Relaxed crystal structures

Ba12MoSn2SbP12 (P1), relaxed in r2SCAN+rVV10:
{"group": "P1", "cell": {"a": 8.764, "b": 12.564, "c": 8.597, "alpha": 89.69, "beta": 113.71, "gamma": 89.97}, "sites": [["Ba", "1a", 0.0001, 0.1648, 0.0088], ["Ba", "1a", 1.0005, 0.657, 0.4929], ["Ba", "1a", 1.0018, 0.8292, 0.993], ["Ba", "1a", -0.0071, 0.3328, 0.5056], ["Ba", "1a", 0.2363, 0.5619, 0.2051], ["Ba", "1a", 0.7625, 0.0647, 0.2974], ["Ba", "1a", 0.7709, 0.4279, 0.8018], ["Ba", "1a", 0.2305, 0.9248, 0.7047], ["Ba", "1a", 0.4357, 0.2023, 0.8175], ["Ba", "1a", 0.5612, 0.7025, 0.6845], ["Ba", "1a", 0.5574, 0.7853, 0.1802], ["Ba", "1a", 0.4347, 0.2936, 0.3184], ["Mo", "1a", 0.3301, 0.5003, 0.8544], ["Sb", "1a", 0.633, 0.4929, 0.1241], ["Sn", "1a", 0.6636, 0.0013, 0.6411], ["Sn", "1a", 0.333, 0.9895, 0.3625], ["P", "1a", 0.1611, 0.1287, 0.4318], ["P", "1a", 0.8324, 0.623, 0.0758], ["P", "1a", 0.8325, 0.8622, 0.5674], ["P", "1a", 0.173, 0.3693, 0.9255], ["P", "1a", 0.2633, 0.6829, 0.8743], ["P", "1a", 0.7373, 0.1949, 0.6258], ["P", "1a", 0.7344, 0.3037, 0.1248], ["P", "1a", 0.256, 0.796, 0.3759], ["P", "1a", 0.337, 0.0279, 0.0801], ["P", "1a", 0.659, 0.5281, 0.4242], ["P", "1a", 0.6589, 0.9603, 0.9222], ["P", "1a", 0.3349, 0.4613, 0.5917]]}

Ba10LaMoSn4P12 (P1), relaxed in r2SCAN+rVV10:
{"group": "P1", "cell": {"a": 9.009, "b": 12.151, "c": 8.39, "alpha": 83.91, "beta": 108.07, "gamma": 89.78}, "sites": [["Mo", "1a", 0.0937, 0.1856, 1.0532], ["Ba", "1a", 1.0057, 0.6512, 0.5324], ["Ba", "1a", 0.9745, 0.8613, 0.9794], ["Ba", "1a", -0.0305, 0.2894, 0.5824], ["Ba", "1a", 0.2166, 0.5811, 0.2091], ["Ba", "1a", 0.779, 0.0631, 0.2446], ["La", "1a", 0.8275, 0.4197, 0.9628], ["Ba", "1a", 0.2251, 0.9306, 0.6401], ["Ba", "1a", 0.4518, 0.2263, 0.8829], ["Ba", "1a", 0.5743, 0.7126, 0.6822], ["Ba", "1a", 0.5487, 0.7876, 0.1531], ["Ba", "1a", 0.4435, 0.29, 0.4037], ["Sn", "1a", 0.357, 0.5004, 0.8544], ["Sn", "1a", 0.6454, 0.5086, 0.2729], ["Sn", "1a", 0.686, 0.0439, 0.6397], ["Sn", "1a", 0.3624, 1.0107, 0.2719], ["P", "1a", 0.1409, 0.1298, 0.3405], ["P", "1a", 0.8278, 0.6257, 0.1221], ["P", "1a", 0.8297, 0.8793, 0.5657], ["P", "1a", 0.1806, 0.3619, 1.0147], ["P", "1a", 0.2686, 0.697, 0.8656], ["P", "1a", 0.8385, 0.1771, 0.8989], ["P", "1a", 0.6996, 0.3118, 0.2162], ["P", "1a", 0.2799, 0.8135, 0.34], ["P", "1a", 0.2042, 0.0579, -0.0614], ["P", "1a", 0.7532, 0.4899, 0.6073], ["P", "1a", 0.5968, 0.9555, 0.8796], ["P", "1a", 0.2482, 0.4396, 0.5628]]}

Ba12MoSn4P11 (P1), relaxed in r2SCAN+rVV10:
{"group": "P1", "cell": {"a": 8.746, "b": 12.687, "c": 8.58, "alpha": 89.2, "beta": 112.1, "gamma": 90.99}, "sites": [["Ba", "1a", 0.0001, 0.1648, 0.0088], ["Ba", "1a", 0.9906, 0.6687, 0.4994], ["Ba", "1a", 1.006, 0.8337, 1.0084], ["Ba", "1a", 1.011, 0.3367, 0.5045], ["Ba", "1a", 0.2264, 0.5651, 0.1849], ["Ba", "1a", 0.7746, 0.0701, 0.3059], ["Ba", "1a", 0.8064, 0.4334, 0.8358], ["Ba", "1a", 0.232, 0.9309, 0.7107], ["Ba", "1a", 0.4529, 0.2045, 0.8263], ["Ba", "1a", 0.568, 0.7198, 0.7092], ["Ba", "1a", 0.5526, 0.7947, 0.191], ["Ba", "1a", 0.4427, 0.2757, 0.302], ["Sn", "1a", 0.3294, 0.5058, 0.8232], ["Sn", "1a", 0.6353, 0.496, 0.1415], ["Sn", "1a", 0.6678, 0.0101, 0.6469], ["Sn", "1a", 0.3362, 0.9916, 0.3699], ["P", "1a", 0.169, 0.1316, 0.4406], ["P", "1a", 0.8322, 0.6324, 0.093], ["P", "1a", 0.8345, 0.8711, 0.5742], ["P", "1a", 0.1797, 0.3627, 0.9262], ["P", "1a", 0.259, 0.6963, 0.8767], ["P", "1a", 0.7436, 0.2029, 0.6322], ["P", "1a", 0.7409, 0.3057, 0.137], ["P", "1a", 0.2633, 0.7986, 0.3864], ["P", "1a", 0.3389, 0.0298, 0.0855], ["P", "1a", 0.6395, 0.5329, 0.4509], ["P", "1a", 0.6662, 0.9684, 0.9311], ["Mo", "1a", 0.4369, 0.4746, 0.5628]]}

Ba12MoSn4P11 (P1), relaxed in r2SCANh:
{"group": "P1", "cell": {"a": 8.806, "b": 12.765, "c": 8.619, "alpha": 89.31, "beta": 112.16, "gamma": 90.88}, "sites": [["Ba", "1a", 0.0001, 0.1648, 0.0088], ["Ba", "1a", 0.9851, 0.6693, 0.4988], ["Ba", "1a", 0.0009, 0.832, 0.0079], ["Ba", "1a", 0.01, 0.3339, 0.5053], ["Ba", "1a", 0.2256, 0.5656, 0.1845], ["Ba", "1a", 0.7735, 0.0695, 0.3054], ["Ba", "1a", 0.8091, 0.4335, 0.8402], ["Ba", "1a", 0.2284, 0.9301, 0.7106], ["Ba", "1a", 0.4548, 0.2039, 0.8266], ["Ba", "1a", 0.5632, 0.7189, 0.7079], ["Ba", "1a", 0.547, 0.7946, 0.1887], ["Ba", "1a", 0.443, 0.2753, 0.3012], ["Sn", "1a", 0.3266, 0.5047, 0.8241], ["Sn", "1a", 0.6328, 0.4957, 0.1431], ["Sn", "1a", 0.6645, 0.0099, 0.6456], ["Sn", "1a", 0.3352, 0.9909, 0.3709], ["P", "1a", 0.1686, 0.1293, 0.4416], ["P", "1a", 0.8283, 0.6311, 0.0937], ["P", "1a", 0.8299, 0.8717, 0.5728], ["P", "1a", 0.1795, 0.3624, 0.9275], ["P", "1a", 0.2546, 0.6942, 0.8754], ["P", "1a", 0.7404, 0.2013, 0.6324], ["P", "1a", 0.74, 0.3064, 0.1375], ["P", "1a", 0.2596, 0.8, 0.3864], ["P", "1a", 0.3361, 0.0279, 0.0868], ["P", "1a", 0.637, 0.5325, 0.4533], ["P", "1a", 0.664, 0.9685, 0.9289], ["Mo", "1a", 0.4365, 0.4731, 0.5666]]}

Ba12MoZnSn3P11 (P1), relaxed in r2SCAN+rVV10:
{"group": "P1", "cell": {"a": 8.736, "b": 12.622, "c": 8.532, "alpha": 89.09, "beta": 111.59, "gamma": 91.21}, "sites": [["Ba", "1a", 0.0001, 0.1648, 0.0088], ["Ba", "1a", 0.9878, 0.6662, 0.4995], ["Ba", "1a", 0.0041, 0.8326, 0.0095], ["Ba", "1a", 0.0006, 0.3279, 0.5085], ["Ba", "1a", 0.2107, 0.5665, 0.1693], ["Ba", "1a", 0.7706, 0.0649, 0.2998], ["Ba", "1a", 0.7998, 0.4365, 0.8422], ["Ba", "1a", 0.2323, 0.9294, 0.7104], ["Ba", "1a", 0.4545, 0.2046, 0.823], ["Ba", "1a", 0.5693, 0.7185, 0.7083], ["Ba", "1a", 0.5562, 0.7808, 0.192], ["Ba", "1a", 0.4517, 0.2765, 0.2859], ["Sn", "1a", 0.332, 0.5046, 0.8129], ["Zn", "1a", 0.7015, 0.4879, 0.1892], ["Sn", "1a", 0.6669, 0.008, 0.6456], ["Sn", "1a", 0.3372, 0.9898, 0.3677], ["P", "1a", 0.1684, 0.1298, 0.4384], ["P", "1a", 0.8238, 0.6306, 0.0918], ["P", "1a", 0.835, 0.8691, 0.5734], ["P", "1a", 0.181, 0.3653, 0.9243], ["P", "1a", 0.2594, 0.6931, 0.8727], ["P", "1a", 0.7379, 0.2028, 0.6319], ["P", "1a", 0.7401, 0.307, 0.1346], ["P", "1a", 0.2636, 0.7954, 0.3859], ["P", "1a", 0.3401, 0.0286, 0.0828], ["P", "1a", 0.6262, 0.5276, 0.4336], ["P", "1a", 0.6638, 0.964, 0.9292], ["Mo", "1a", 0.4107, 0.4618, 0.5377]]}

Ba12MoSn4P10Cl (P1), relaxed in r2SCAN+rVV10:
{"group": "P1", "cell": {"a": 8.963, "b": 12.847, "c": 8.563, "alpha": 86.38, "beta": 113.87, "gamma": 92.47}, "sites": [["Ba", "1a", 0.0001, 0.1648, 0.0088], ["Ba", "1a", -0.0056, 0.6617, 0.5164], ["Ba", "1a", 0.9966, 0.8318, 1.0169], ["Ba", "1a", 1.0138, 0.3214, 0.5092], ["Ba", "1a", 0.2026, 0.5609, 0.1923], ["Ba", "1a", 0.7751, 0.0663, 0.3048], ["Ba", "1a", 0.7825, 0.437, 0.8226], ["Ba", "1a", 0.2141, 0.9306, 0.7161], ["Ba", "1a", 0.4626, 0.1943, 0.8121], ["Ba", "1a", 0.5493, 0.7354, 0.7504], ["Ba", "1a", 0.5339, 0.8014, 0.2186], ["Ba", "1a", 0.4432, 0.2763, 0.2788], ["Sn", "1a", 0.3658, 0.5071, 0.8894], ["Sn", "1a", 0.6881, 0.4793, 0.199], ["Sn", "1a", 0.667, 0.0055, 0.6487], ["Sn", "1a", 0.3322, 0.9904, 0.3765], ["P", "1a", 0.1713, 0.127, 0.4373], ["P", "1a", 0.8307, 0.6258, 0.0908], ["P", "1a", 0.8297, 0.8664, 0.5883], ["P", "1a", 0.1564, 0.3752, 0.9221], ["P", "1a", 0.2621, 0.6957, 0.9016], ["P", "1a", 0.7433, 0.1964, 0.6211], ["P", "1a", 0.7468, 0.2964, 0.1187], ["P", "1a", 0.247, 0.8013, 0.4015], ["P", "1a", 0.3371, 0.0325, 0.0886], ["Cl", "1a", 0.5787, 0.5935, 0.497], ["P", "1a", 0.6673, 0.9665, 0.9397], ["Mo", "1a", 0.3819, 0.4562, 0.5778]]}
